Relaxed structures: Fm-3m VH2(111) on Fm-3m SrO(100)

5 cells of VH2(111) on 3 of SrO(100), with [1-21] along [001]; the film is strained by +4.5% and +0.5% in the plane and −1.5% along its normal. The learned potential PET-MAD placed the film on the substrate, for up to three pairs of terminations. DFT then relaxed up to 6 Å on each side of the interface, with the rest of the substrate held and the rest of the film rigid, and the same atoms of each slab alone.

The strained slab of Fm-3m VH2(111) alone (40 H and 20 V atoms), relaxed in r2SCAN+rVV10:
60
Lattice="3.6408 3.6408 0 -7.2816 3.6408 0 0 0 21.6" pbc="T T F"
H 0.01 1.47 6.548
H -5.087 2.926 6.548
H -2.175 3.654 6.548
H 0.738 4.382 6.548
H -4.359 5.838 6.548
V -1.681 1.957 7.323
V 1.231 2.686 7.323
V -6.778 3.414 7.323
V -3.866 4.142 7.323
V -0.953 4.87 7.323
H -3.365 2.463 7.791
H -0.452 3.191 7.791
H 2.46 3.919 7.791
H -5.549 4.647 7.791
H -2.637 5.376 7.791
H -1.689 1.962 9.062
H 1.224 2.69 9.061
H -6.786 3.418 9.061
H -3.873 4.146 9.061
H -0.961 4.874 9.062
V -3.375 2.461 9.602
V -0.462 3.19 9.602
V 2.45 3.918 9.602
V -5.559 4.646 9.602
V -2.647 5.374 9.602
H 0.033 1.5 10.168
H -5.064 2.957 10.168
H -2.152 3.685 10.168
H 0.761 4.413 10.168
H -4.336 5.869 10.168
H -3.381 2.451 11.424
H -0.468 3.18 11.424
H 2.444 3.908 11.424
H -5.566 4.636 11.424
H -2.653 5.364 11.424
V 0.031 1.495 11.977
V -5.066 2.951 11.977
V -2.154 3.679 11.977
V 0.759 4.407 11.977
V -4.338 5.864 11.977
H -1.653 1.994 12.546
H 1.26 2.722 12.546
H -6.75 3.451 12.546
H -3.837 4.179 12.546
H -0.925 4.907 12.546
H 0.034 1.483 13.809
H -5.063 2.939 13.809
H -2.15 3.668 13.809
H 0.762 4.396 13.809
H -4.335 5.852 13.809
V -1.645 1.985 14.283
V 1.268 2.713 14.283
V -6.742 3.441 14.283
V -3.829 4.17 14.283
V -0.917 4.898 14.283
H -3.343 2.473 15.019
H -0.43 3.201 15.019
H 2.482 3.929 15.019
H -5.527 4.657 15.019
H -2.615 5.385 15.019
